Relaxed structures from a DFT study of an adatom of H on free-standing monolayer 1T-SnS2

They can include metastable forms and reference structures, such as a clean host or a free molecule. Learned potentials proposed many of the starting structures, and made any amorphous part.

A slab (HS72Sn36, net moment 1 μB), relaxed in HSE06:
109
Lattice="21.9573 0 0 -10.9787 19.0156 0 0 0 19" pbc="T T F"
S 1.885 1.089 7.362
S 5.506 1.052 7.393
S 9.149 1.06 7.398
S 12.792 1.052 7.393
S 16.412 1.09 7.36
S 0.011 4.224 7.407
S 3.664 4.243 7.393
S 7.33 4.232 7.398
S 10.967 4.232 7.397
S 14.634 4.243 7.392
S 18.288 4.224 7.407
S -1.829 7.391 7.402
S 1.83 7.386 7.401
S 5.492 7.394 7.398
S 9.149 7.382 7.397
S 12.806 7.394 7.397
S 16.469 7.386 7.4
S -3.652 10.569 7.398
S -0.006 10.569 7.398
S 3.668 10.57 7.401
S 7.306 10.552 7.392
S 10.992 10.552 7.392
S 14.631 10.57 7.4
S -5.493 13.737 7.402
S -1.829 13.726 7.398
S 1.835 13.737 7.403
S 5.497 13.727 7.408
S 9.149 13.666 7.358
S 12.801 13.726 7.406
S -7.316 16.914 7.407
S -3.668 16.908 7.401
S 0.009 16.908 7.401
S 3.658 16.914 7.408
S 20.128 0.997 7.469
S 7.375 16.936 7.471
S 10.925 16.935 7.47
Sn 3.705 0.006 8.849
Sn 14.593 0.007 8.849
Sn 0.13 0.077 8.815
Sn 18.166 0.079 8.812
Sn 1.858 3.207 8.849
Sn 16.44 3.208 8.848
Sn -5.487 9.51 8.849
Sn 7.301 12.634 8.848
Sn 10.998 12.634 8.847
Sn 9.15 15.69 8.808
Sn 7.331 0.001 8.853
Sn 10.967 0.002 8.853
Sn -1.83 3.184 8.87
Sn 5.503 3.177 8.851
Sn 9.149 3.172 8.855
Sn 12.795 3.178 8.851
Sn -3.66 6.347 8.853
Sn 0.001 6.347 8.854
Sn 3.666 6.349 8.852
Sn 7.321 6.338 8.855
Sn 10.977 6.338 8.854
Sn 14.632 6.349 8.852
Sn -1.829 9.511 8.85
Sn 1.828 9.51 8.85
Sn 5.484 9.497 8.852
Sn 9.149 9.492 8.85
Sn 12.814 9.497 8.851
Sn -7.312 12.673 8.853
Sn -3.657 12.676 8.85
Sn -0.002 12.677 8.851
Sn 3.654 12.673 8.854
Sn -9.138 15.84 8.87
Sn -5.482 15.844 8.854
Sn -1.829 15.844 8.85
Sn 1.824 15.844 8.855
Sn 5.479 15.841 8.872
S 0.037 2.108 10.309
S 3.658 2.112 10.297
S 7.329 2.109 10.306
S 10.969 2.109 10.306
S 14.64 2.113 10.296
S 18.26 2.109 10.309
S -1.83 5.296 10.315
S 1.834 5.292 10.309
S 5.491 5.293 10.306
S 9.149 5.282 10.306
S 12.807 5.293 10.305
S 16.464 5.293 10.308
S -3.652 8.45 10.305
S -0.007 8.45 10.305
S 3.665 8.449 10.307
S 7.311 8.445 10.306
S 10.988 8.445 10.305
S 14.634 8.449 10.306
S -5.488 11.629 10.304
S -1.829 11.621 10.303
S 1.829 11.629 10.305
S 5.484 11.613 10.309
S 9.15 11.623 10.295
S 12.815 11.613 10.307
S -7.308 14.784 10.314
S -3.665 14.785 10.305
S 0.007 14.785 10.305
S 3.649 14.784 10.316
S 7.346 14.76 10.308
S 10.954 14.759 10.307
S -9.136 17.995 10.309
S -5.48 17.958 10.309
S -1.83 17.965 10.307
S 1.821 17.959 10.309
S 5.477 17.997 10.309
S 9.15 17.962 10.297
H 9.162 17.984 11.642

A slab (HS72Sn36, charge -1), relaxed in r2SCAN+rVV10:
109
Lattice="21.931 0 0 -10.9655 18.9928 0 0 0 19" pbc="T T F"
S 1.858 1.072 7.674
S 5.513 1.063 7.667
S 9.149 1.055 7.68
S 12.81 1.051 7.707
S 16.412 1.076 7.711
S 20.233 1.116 7.69
S 0.007 4.224 7.705
S 3.668 4.227 7.686
S 7.324 4.217 7.684
S 10.98 4.214 7.692
S 14.634 4.209 7.705
S 18.279 4.226 7.696
S -1.827 7.395 7.677
S 1.843 7.392 7.687
S 5.488 7.385 7.69
S 9.149 7.379 7.685
S 12.799 7.378 7.679
S 16.462 7.39 7.674
S -3.647 10.547 7.666
S 0.008 10.548 7.675
S 3.659 10.538 7.689
S 7.313 10.54 7.688
S 10.974 10.524 7.667
S 14.627 10.545 7.661
S -5.477 13.715 7.657
S -1.818 13.714 7.668
S 1.822 13.714 7.681
S 5.484 13.711 7.709
S 9.138 13.684 7.676
S 12.811 13.715 7.657
S 7.321 16.743 7.69
S -7.298 16.869 7.657
S -3.644 16.882 7.663
S 0.005 16.87 7.677
S 3.652 16.878 7.699
S 10.966 16.884 7.708
Sn 0.044 0.038 9.136
Sn 3.681 0.005 9.127
Sn 5.494 3.167 9.148
Sn -3.645 6.328 9.148
Sn -5.475 9.493 9.131
Sn -1.821 9.493 9.137
Sn 1.834 9.494 9.15
Sn 9.144 9.488 9.149
Sn 12.803 9.489 9.135
Sn 10.974 12.639 9.127
Sn -7.304 12.657 9.12
Sn -3.649 12.659 9.127
Sn 0.007 12.659 9.139
Sn -9.125 15.821 9.127
Sn -5.475 15.825 9.121
Sn -1.82 15.824 9.134
Sn 9.127 15.773 9.136
Sn -3.643 18.99 9.136
Sn 18.221 0.032 9.161
Sn -1.825 3.167 9.185
Sn 1.84 3.177 9.161
Sn 9.151 3.162 9.154
Sn 12.808 3.158 9.172
Sn 16.464 3.179 9.195
Sn 0.009 6.333 9.156
Sn 3.663 6.332 9.158
Sn 7.319 6.327 9.154
Sn 10.976 6.324 9.154
Sn 14.63 6.333 9.151
Sn 5.487 9.491 9.159
Sn 7.307 12.647 9.165
Sn 3.659 12.655 9.16
Sn 1.836 15.821 9.152
Sn 5.483 15.827 9.189
Sn 0.004 18.986 9.153
Sn 3.651 18.974 9.196
S 0.04 2.121 10.643
S 3.681 2.119 10.613
S 7.32 2.105 10.61
S 10.963 2.114 10.626
S 14.618 2.113 10.648
S -1.815 5.297 10.627
S 1.857 5.279 10.631
S 5.495 5.271 10.619
S 9.148 5.271 10.619
S 12.79 5.278 10.625
S 16.442 5.308 10.627
S 3.662 8.438 10.624
S 7.322 8.435 10.62
S 10.977 8.438 10.611
S -3.65 8.45 10.606
S 0.008 8.454 10.614
S 14.623 8.459 10.607
S -5.482 11.605 10.593
S -1.824 11.605 10.6
S 1.821 11.593 10.616
S 5.496 11.58 10.634
S 9.144 11.582 10.615
S 12.807 11.596 10.594
S 7.324 14.735 10.645
S 10.996 14.748 10.604
S -7.296 14.765 10.59
S -3.654 14.773 10.594
S -0.005 14.764 10.609
S 3.645 14.752 10.631
S -9.1 17.926 10.604
S -5.465 17.933 10.594
S -1.842 17.929 10.608
S 1.797 17.929 10.63
S 18.277 2.271 10.695
S 5.343 17.859 10.698
S 9.33 17.83 10.8
H 10.424 17.197 11.343

A slab (HS72Sn36, charge -1), relaxed in r2SCAN+rVV10:
109
Lattice="21.931 0 0 -10.9655 18.9928 0 0 0 19" pbc="T T F"
S 19.985 1.125 7.817
S 1.978 1.094 7.909
S 5.494 1.063 7.912
S 9.156 1.064 7.879
S 12.786 1.061 7.877
S 16.443 1.061 7.885
S 0.003 4.229 7.889
S 3.655 4.209 7.922
S 7.311 4.224 7.899
S 10.965 4.218 7.887
S 14.618 4.224 7.884
S 18.27 4.226 7.886
S -1.815 7.396 7.874
S 1.823 7.395 7.882
S 5.493 7.391 7.896
S 9.133 7.391 7.895
S 12.797 7.39 7.888
S 16.441 7.392 7.879
S 0.006 10.546 7.871
S 3.661 10.549 7.879
S 7.312 10.542 7.896
S 14.623 10.533 7.881
S -3.654 10.55 7.87
S 10.965 10.552 7.9
S -5.467 13.725 7.882
S -1.828 13.718 7.868
S 1.836 13.716 7.87
S 5.475 13.718 7.881
S 9.15 13.725 7.921
S 12.794 13.705 7.913
S 11.008 16.735 7.909
S -3.653 16.867 7.882
S 0.003 16.884 7.868
S 3.654 16.869 7.872
S 7.307 16.878 7.888
S -7.324 16.892 7.978
Sn 21.812 0.07 9.181
Sn 10.972 0 9.341
Sn 14.612 -0.001 9.346
Sn -3.657 6.342 9.348
Sn 0.003 6.334 9.349
Sn -5.478 9.493 9.343
Sn -1.823 9.495 9.336
Sn 1.831 9.495 9.342
Sn -3.648 12.657 9.335
Sn 0.005 12.66 9.333
Sn 3.659 12.661 9.341
Sn -1.819 15.826 9.334
Sn 1.832 15.826 9.334
Sn 5.483 15.826 9.347
Sn 3.712 0.03 9.412
Sn 7.336 0.002 9.353
Sn -1.834 3.199 9.365
Sn 1.819 3.172 9.397
Sn 5.491 3.176 9.384
Sn 9.142 3.168 9.358
Sn 12.795 3.167 9.352
Sn 16.446 3.168 9.355
Sn 3.656 6.333 9.367
Sn 7.312 6.334 9.366
Sn 10.966 6.332 9.357
Sn 14.622 6.331 9.353
Sn 5.484 9.497 9.356
Sn 9.138 9.496 9.366
Sn 12.794 9.494 9.359
Sn -7.298 12.642 9.354
Sn 7.31 12.662 9.366
Sn 10.962 12.652 9.384
Sn -5.462 15.817 9.373
Sn 9.129 15.834 9.396
Sn 12.796 15.766 9.412
Sn 7.28 18.984 9.364
S 7.33 2.123 10.833
S 10.971 2.108 10.816
S 14.612 2.124 10.819
S 18.267 2.117 10.817
S -1.838 5.3 10.82
S 1.823 5.293 10.836
S 5.505 5.279 10.844
S 9.141 5.275 10.826
S 12.798 5.274 10.82
S 16.433 5.278 10.82
S 0.001 8.45 10.81
S 7.31 8.443 10.83
S 10.969 8.442 10.827
S 14.626 8.44 10.818
S -3.656 8.461 10.812
S 3.658 8.459 10.822
S -5.464 11.591 10.812
S -1.826 11.603 10.802
S 1.832 11.606 10.805
S 5.47 11.598 10.822
S 9.147 11.588 10.844
S 12.793 11.585 10.834
S -7.27 14.734 10.848
S -3.629 14.759 10.816
S 0.005 14.776 10.801
S 3.649 14.77 10.809
S 7.294 14.77 10.835
S -5.427 17.924 10.847
S -1.802 17.932 10.81
S 1.811 17.931 10.809
S 5.457 17.937 10.818
S 3.675 2.121 10.874
S -0.025 2.246 10.855
S 10.967 14.752 10.874
S 9.008 17.894 10.855
H -9.916 18.39 11.115
S -8.738 17.709 11.183

A slab (HS72Sn36, charge -1), relaxed in r2SCAN+rVV10:
109
Lattice="21.931 0 0 -10.9655 18.9928 0 0 0 19" pbc="T T F"
S 1.946 1.124 7.821
S 5.491 1.059 7.889
S 9.146 1.06 7.884
S 12.775 1.063 7.887
S 16.433 1.064 7.914
S 19.952 1.097 7.907
S -0.002 4.23 7.889
S 3.663 4.226 7.89
S 7.315 4.223 7.89
S 10.967 4.218 7.896
S 14.62 4.223 7.907
S 18.274 4.211 7.926
S -1.824 7.395 7.886
S 1.817 7.397 7.877
S 5.491 7.391 7.884
S 9.136 7.388 7.895
S 12.799 7.388 7.904
S 16.439 7.39 7.903
S -3.661 10.548 7.885
S -0.005 10.546 7.876
S 3.655 10.549 7.874
S 7.309 10.531 7.885
S 10.968 10.549 7.905
S 14.62 10.54 7.902
S -5.472 13.715 7.884
S -1.834 13.715 7.875
S 1.828 13.717 7.873
S 5.467 13.722 7.884
S 9.137 13.701 7.913
S 12.785 13.72 7.923
S 10.926 16.732 7.906
S -7.303 16.876 7.887
S -3.651 16.868 7.875
S -0.002 16.883 7.874
S 3.652 16.866 7.884
S 7.323 16.89 7.974
Sn 0.118 0.068 9.187
Sn 10.96 -0.002 9.348
Sn -1.83 9.494 9.347
Sn 1.824 9.494 9.34
Sn 5.479 9.492 9.348
Sn -3.658 12.66 9.347
Sn -0.004 12.659 9.338
Sn 3.649 12.656 9.339
Sn -5.482 15.824 9.348
Sn -1.831 15.825 9.339
Sn 1.82 15.824 9.339
Sn 14.596 0 9.358
Sn 18.221 0.029 9.407
Sn -1.817 3.171 9.397
Sn 1.834 3.198 9.367
Sn 5.485 3.166 9.36
Sn 9.137 3.166 9.36
Sn 12.79 3.167 9.367
Sn 16.441 3.174 9.389
Sn -3.655 6.333 9.372
Sn -0.002 6.332 9.35
Sn 3.658 6.341 9.351
Sn 7.31 6.329 9.36
Sn 10.965 6.331 9.366
Sn 14.62 6.332 9.375
Sn -5.483 9.496 9.363
Sn 9.138 9.492 9.365
Sn 12.794 9.495 9.373
Sn 7.299 12.64 9.356
Sn -7.309 12.66 9.37
Sn 10.97 12.651 9.385
Sn -9.128 15.833 9.394
Sn 5.463 15.816 9.372
Sn 9.136 15.766 9.407
Sn -7.28 18.981 9.365
Sn -3.645 18.99 9.35
S 3.665 2.115 10.819
S 7.319 2.122 10.824
S 10.961 2.106 10.824
S 14.602 2.121 10.84
S -1.824 5.293 10.838
S 1.841 5.302 10.822
S 5.497 5.277 10.824
S 9.134 5.273 10.827
S 12.791 5.274 10.835
S 0 8.448 10.814
S 7.305 8.439 10.823
S 10.963 8.441 10.834
S 14.621 8.442 10.838
S -3.657 8.458 10.828
S 3.657 8.46 10.815
S -5.469 11.597 10.827
S -1.831 11.605 10.811
S 1.827 11.602 10.806
S 5.466 11.59 10.815
S 9.139 11.585 10.837
S 12.785 11.589 10.848
S 7.272 14.733 10.846
S -7.293 14.766 10.835
S -3.649 14.769 10.813
S -0.004 14.774 10.806
S 3.632 14.759 10.819
S -5.454 17.935 10.82
S -1.811 17.929 10.815
S 1.803 17.93 10.816
S 5.428 17.924 10.846
S 18.257 2.118 10.875
S 0.026 2.256 10.86
S 16.428 5.278 10.851
S 10.964 14.751 10.873
S -9 17.886 10.858
H 9.91 18.389 11.094
S 8.732 17.704 11.179

A slab (HS72Sn36, charge -1, net moment 2 μB), relaxed in r2SCAN+rVV10:
109
Lattice="21.931 0 0 -10.9655 18.9928 0 0 0 19" pbc="T T F"
S 5.493 1.077 7.639
S 9.149 1.066 7.64
S 12.791 1.064 7.642
S 16.451 1.067 7.641
S 20.088 1.079 7.639
S 0.006 4.227 7.639
S 3.653 4.221 7.638
S 7.322 4.23 7.63
S 10.969 4.215 7.635
S 14.622 4.221 7.636
S 18.268 4.224 7.63
S -1.821 7.4 7.63
S 1.824 7.401 7.632
S 5.49 7.4 7.629
S 9.135 7.394 7.629
S 12.801 7.391 7.629
S 16.446 7.394 7.629
S 7.308 10.55 7.63
S 10.963 10.54 7.625
S 14.629 10.534 7.625
S -3.647 10.555 7.631
S 0.003 10.552 7.634
S 3.657 10.558 7.635
S 12.792 13.636 7.559
S -5.471 13.729 7.631
S -1.826 13.729 7.637
S 1.835 13.732 7.639
S 5.477 13.729 7.637
S 9.141 13.73 7.63
S 0.005 16.885 7.645
S 3.655 16.881 7.645
S 10.926 16.944 7.649
S 1.836 1.064 7.684
S -7.266 16.949 7.653
S -3.658 16.88 7.652
S 7.317 16.886 7.653
Sn 12.794 15.683 8.955
Sn 3.702 0.038 9.118
Sn 7.326 0.007 9.116
Sn 10.97 0.004 9.113
Sn 14.619 0.004 9.113
Sn 18.264 0.007 9.116
Sn 21.887 0.038 9.115
Sn -1.842 3.19 9.1
Sn 1.829 3.191 9.115
Sn 5.501 3.189 9.1
Sn 9.145 3.172 9.105
Sn 12.795 3.169 9.107
Sn 16.444 3.172 9.106
Sn -3.656 6.34 9.1
Sn 0 6.344 9.1
Sn 3.658 6.344 9.099
Sn 7.314 6.34 9.098
Sn 10.968 6.333 9.102
Sn 14.622 6.333 9.102
Sn -5.474 9.491 9.099
Sn -1.824 9.504 9.099
Sn 1.829 9.505 9.101
Sn 5.483 9.504 9.099
Sn 9.133 9.492 9.098
Sn 12.795 9.492 9.095
Sn -7.284 12.638 9.096
Sn 10.944 12.639 9.095
Sn -3.648 12.666 9.1
Sn 0.003 12.668 9.105
Sn 3.656 12.669 9.105
Sn 7.307 12.667 9.1
Sn -5.478 15.826 9.122
Sn -1.824 15.832 9.113
Sn 1.829 15.833 9.112
Sn 5.483 15.833 9.114
Sn 9.136 15.827 9.121
S 3.668 2.149 10.586
S 7.319 2.131 10.575
S 10.967 2.12 10.576
S 14.621 2.126 10.577
S 18.269 2.125 10.576
S -0.01 2.155 10.587
S -1.826 5.284 10.57
S 1.823 5.288 10.576
S 5.494 5.284 10.569
S 9.134 5.276 10.569
S 12.799 5.274 10.571
S 16.444 5.276 10.571
S 7.307 8.444 10.568
S 10.968 8.449 10.566
S 14.62 8.444 10.566
S -3.649 8.45 10.569
S 0 8.452 10.568
S 3.658 8.457 10.569
S -5.471 11.591 10.569
S -1.83 11.603 10.572
S 1.834 11.606 10.573
S 5.478 11.604 10.571
S 9.139 11.591 10.569
S 12.79 11.601 10.552
S -7.285 14.743 10.561
S 10.942 14.738 10.56
S -3.653 14.773 10.58
S 0.004 14.783 10.579
S 3.653 14.778 10.578
S 7.311 14.779 10.58
S -5.476 17.942 10.593
S -1.817 17.941 10.586
S 1.824 17.935 10.583
S 5.483 17.942 10.586
S 9.124 17.943 10.592
S -9.131 18.082 10.757
H 1.833 0.265 11.441

A slab (HS72Sn36, charge -1), relaxed in HSE06:
109
Lattice="21.9573 0 0 -10.9787 19.0156 0 0 0 19" pbc="T T F"
S -1.832 13.735 7.749
S 2.007 1.144 7.849
S 5.516 1.075 7.826
S 9.164 1.068 7.776
S 12.812 1.061 7.778
S 16.474 1.053 7.831
S 20.032 1.112 7.838
S -0.001 4.238 7.829
S 7.317 4.233 7.811
S 10.981 4.227 7.79
S 14.647 4.221 7.798
S 18.305 4.223 7.831
S -1.824 7.403 7.776
S 1.828 7.403 7.787
S 5.495 7.399 7.804
S 9.146 7.397 7.802
S 12.809 7.393 7.79
S 16.466 7.39 7.779
S 14.636 10.546 7.776
S -3.663 10.564 7.754
S 0 10.566 7.756
S 3.662 10.563 7.772
S 7.319 10.558 7.803
S 10.972 10.563 7.811
S -5.488 13.74 7.77
S 1.828 13.732 7.755
S 5.481 13.731 7.786
S 12.806 13.702 7.826
S 10.992 16.706 7.849
S -3.665 16.899 7.77
S -0.002 16.906 7.753
S 3.656 16.895 7.775
S 7.309 16.898 7.828
S 3.66 4.235 7.858
S 9.142 13.729 7.857
S -7.353 16.922 7.897
Sn 7.345 0.008 9.231
Sn 10.984 0.001 9.216
Sn 9.153 3.175 9.245
Sn 12.814 3.17 9.24
Sn -3.661 6.349 9.241
Sn 0.001 6.342 9.248
Sn 10.98 6.338 9.243
Sn 14.641 6.334 9.241
Sn -5.487 9.503 9.217
Sn -1.83 9.509 9.206
Sn 1.829 9.51 9.216
Sn 5.487 9.509 9.241
Sn 12.806 9.502 9.246
Sn -3.66 12.676 9.2
Sn -0.001 12.678 9.198
Sn 3.658 12.678 9.216
Sn 14.645 12.652 9.232
Sn -5.482 15.843 9.245
Sn -1.829 15.848 9.199
Sn 1.829 15.847 9.205
Sn 5.487 15.845 9.247
Sn 3.65 19.013 9.24
Sn 21.878 0.046 9.261
Sn 3.709 0.054 9.312
Sn -1.823 3.194 9.325
Sn 1.814 3.183 9.335
Sn 5.494 3.187 9.291
Sn 16.475 3.165 9.276
Sn 7.321 6.343 9.26
Sn 3.661 6.351 9.264
Sn 9.146 9.505 9.26
Sn 7.31 12.67 9.263
Sn 10.966 12.664 9.291
Sn 12.787 15.777 9.312
Sn 9.13 15.853 9.334
Sn 7.301 18.998 9.325
S -0.005 14.79 10.65
S 7.35 2.121 10.707
S 10.983 2.109 10.682
S 14.616 2.12 10.702
S 1.847 5.343 10.726
S 5.515 5.301 10.729
S 9.161 5.284 10.699
S 12.807 5.283 10.69
S 16.45 5.298 10.703
S -1.859 5.353 10.715
S 10.983 8.44 10.699
S -3.666 8.48 10.672
S -0.004 8.477 10.674
S 3.66 8.478 10.691
S 7.318 8.453 10.705
S 14.644 8.45 10.682
S -5.475 11.608 10.666
S -1.832 11.626 10.65
S 1.821 11.626 10.659
S 5.467 11.608 10.69
S 9.145 11.59 10.728
S 12.817 11.59 10.707
S -7.277 14.727 10.707
S 7.275 14.745 10.725
S -3.641 14.78 10.666
S 3.636 14.782 10.673
S 5.414 17.95 10.714
S -5.413 17.955 10.706
S -1.811 17.953 10.665
S 1.802 17.951 10.671
S 3.703 2.135 10.786
S 18.269 2.13 10.754
S -0.015 2.385 10.848
S 10.981 14.742 10.786
S 8.906 17.837 10.847
S -8.653 17.674 11.116
H -9.819 18.348 11.251

A slab (HS72Sn36, charge -2, net moment 1 μB), relaxed in r2SCAN+rVV10:
109
Lattice="21.931 0 0 -10.9655 18.9928 0 0 0 19" pbc="T T F"
S 9.157 1.049 7.682
S 1.862 1.07 7.682
S 5.507 1.067 7.673
S 12.811 1.053 7.712
S 16.422 1.073 7.724
S 20.224 1.124 7.7
S 0 4.233 7.717
S 3.677 4.227 7.692
S 7.316 4.223 7.687
S 10.992 4.213 7.693
S 14.632 4.213 7.714
S 18.288 4.225 7.709
S -1.818 7.389 7.687
S 1.837 7.396 7.695
S 5.495 7.379 7.692
S 9.145 7.383 7.687
S 12.808 7.373 7.683
S 16.461 7.393 7.685
S 0.018 10.547 7.681
S 3.651 10.544 7.693
S 7.321 10.54 7.69
S 10.966 10.532 7.672
S 14.638 10.544 7.668
S -3.653 10.552 7.675
S -5.47 13.709 7.662
S -1.822 13.717 7.674
S 1.828 13.707 7.683
S 5.477 13.713 7.713
S 9.143 13.682 7.68
S 12.807 13.719 7.664
S 7.312 16.749 7.695
S -7.305 16.877 7.664
S -3.635 16.882 7.667
S -0.001 16.875 7.682
S 3.661 16.878 7.704
S 10.974 16.885 7.713
Sn 0.043 0.041 9.145
Sn 3.681 0.007 9.136
Sn 7.323 -0.002 9.142
Sn -5.474 9.495 9.143
Sn -1.82 9.496 9.148
Sn 12.803 9.491 9.142
Sn 10.974 12.642 9.135
Sn -7.303 12.659 9.13
Sn -3.649 12.661 9.136
Sn 0.007 12.659 9.147
Sn -9.125 15.822 9.136
Sn -5.474 15.827 9.129
Sn -1.82 15.825 9.141
Sn 9.125 15.776 9.142
Sn 18.229 0.03 9.179
Sn -1.823 3.171 9.202
Sn 1.841 3.182 9.173
Sn 5.495 3.168 9.155
Sn 9.152 3.163 9.157
Sn 12.81 3.158 9.177
Sn 16.467 3.18 9.209
Sn -3.642 6.332 9.162
Sn 0.01 6.336 9.168
Sn 3.664 6.335 9.166
Sn 7.32 6.328 9.158
Sn 10.977 6.325 9.157
Sn 14.631 6.334 9.16
Sn 1.834 9.496 9.158
Sn 5.487 9.492 9.165
Sn 9.143 9.489 9.153
Sn 7.305 12.648 9.17
Sn 3.658 12.655 9.165
Sn 1.835 15.82 9.158
Sn 5.482 15.825 9.195
Sn 0.005 18.986 9.158
Sn 3.655 18.973 9.205
S 3.688 2.116 10.624
S 7.313 2.107 10.618
S 10.971 2.11 10.632
S -1.808 5.299 10.643
S 1.852 5.288 10.645
S 5.501 5.27 10.626
S 9.143 5.279 10.625
S 12.795 5.276 10.632
S 16.437 5.314 10.641
S 3.653 8.442 10.635
S 7.33 8.43 10.626
S 10.968 8.44 10.618
S -3.659 8.455 10.621
S 0.016 8.452 10.627
S 14.63 8.456 10.617
S -5.477 11.605 10.604
S -1.831 11.615 10.613
S 1.826 11.593 10.626
S 5.488 11.588 10.643
S 9.148 11.581 10.621
S 12.801 11.604 10.605
S 3.649 14.747 10.638
S 11.003 14.744 10.614
S -7.305 14.768 10.602
S -3.645 14.77 10.604
S -0.014 14.767 10.619
S -9.095 17.926 10.614
S -5.47 17.942 10.605
S -1.836 17.928 10.616
S 1.793 17.936 10.638
S 0.034 2.126 10.658
S 14.613 2.115 10.659
S 18.283 2.271 10.713
S 7.312 14.735 10.654
S 5.345 17.853 10.71
S 9.33 17.832 10.816
H 10.43 17.186 11.338

A slab (HS72Sn36, charge -2, net moment 1 μB), relaxed in r2SCAN+rVV10:
109
Lattice="21.931 0 0 -10.9655 18.9928 0 0 0 19" pbc="T T F"
S 9.123 1.042 7.72
S 1.708 1.109 7.701
S 5.515 1.074 7.737
S 12.782 1.055 7.688
S 16.426 1.054 7.673
S 20.073 1.072 7.683
S -0.009 4.228 7.719
S 3.66 4.224 7.713
S 7.291 4.213 7.72
S 10.962 4.217 7.7
S 14.602 4.224 7.691
S 18.277 4.23 7.695
S -1.836 7.38 7.697
S 1.827 7.392 7.691
S 5.475 7.377 7.684
S 9.131 7.377 7.688
S 12.789 7.368 7.69
S 16.445 7.384 7.698
S -3.664 10.545 7.697
S 7.316 10.546 7.666
S 10.952 10.531 7.672
S 14.632 10.544 7.694
S 0.002 10.55 7.683
S 3.64 10.552 7.673
S -5.478 13.704 7.717
S -1.823 13.714 7.69
S 1.822 13.703 7.674
S 5.476 13.714 7.662
S 9.127 13.704 7.659
S 12.793 13.682 7.681
S -7.32 16.75 7.699
S -3.647 16.882 7.713
S -0.012 16.878 7.685
S 3.655 16.887 7.667
S 7.292 16.878 7.66
S 10.976 16.888 7.71
Sn 18.251 0.004 9.136
Sn 21.888 0.037 9.142
Sn 1.824 9.493 9.149
Sn 5.478 9.493 9.141
Sn 9.131 9.489 9.143
Sn 10.958 12.637 9.135
Sn -0.004 12.659 9.149
Sn 3.652 12.66 9.135
Sn 7.306 12.657 9.127
Sn 1.822 15.824 9.142
Sn 5.477 15.825 9.128
Sn 9.125 15.82 9.13
Sn 12.806 15.771 9.139
Sn 3.645 18.99 9.144
Sn 3.707 0.03 9.193
Sn 1.828 3.165 9.202
Sn 5.47 3.179 9.217
Sn 9.127 3.159 9.187
Sn 12.783 3.162 9.163
Sn 16.439 3.166 9.159
Sn 20.093 3.177 9.175
Sn -0.006 6.332 9.17
Sn 3.648 6.328 9.164
Sn 7.305 6.334 9.164
Sn 10.958 6.324 9.163
Sn 14.614 6.327 9.162
Sn 18.27 6.331 9.169
Sn -1.831 9.493 9.161
Sn 12.79 9.488 9.157
Sn 16.446 9.491 9.168
Sn 14.626 12.646 9.173
Sn -3.657 12.655 9.17
Sn -5.483 15.827 9.201
Sn -1.834 15.822 9.165
Sn -3.65 18.974 9.217
Sn -0.001 18.986 9.164
S 10.98 2.106 10.64
S 14.604 2.099 10.623
S 18.26 2.109 10.626
S -1.853 5.278 10.645
S 1.814 5.303 10.644
S 5.496 5.31 10.645
S 9.14 5.29 10.641
S 12.788 5.271 10.63
S 16.435 5.281 10.632
S -3.668 8.434 10.637
S 0.002 8.448 10.629
S 3.644 8.448 10.621
S 10.946 8.435 10.623
S 14.62 8.428 10.631
S 7.319 8.453 10.619
S -5.492 11.581 10.644
S -1.821 11.603 10.629
S 1.829 11.606 10.611
S 5.48 11.617 10.604
S 9.128 11.595 10.603
S 12.783 11.593 10.625
S -3.637 14.746 10.644
S 10.945 14.738 10.609
S -0.001 14.76 10.621
S 3.664 14.765 10.604
S 7.289 14.761 10.599
S -1.79 17.93 10.645
S 1.841 17.938 10.62
S 5.468 17.932 10.604
S 9.097 17.934 10.612
S -0.044 2.115 10.657
S 7.31 2.111 10.67
S 3.66 2.275 10.721
S -7.329 14.732 10.654
S -5.335 17.857 10.722
S -9.336 17.82 10.814
H 11.493 17.186 11.341
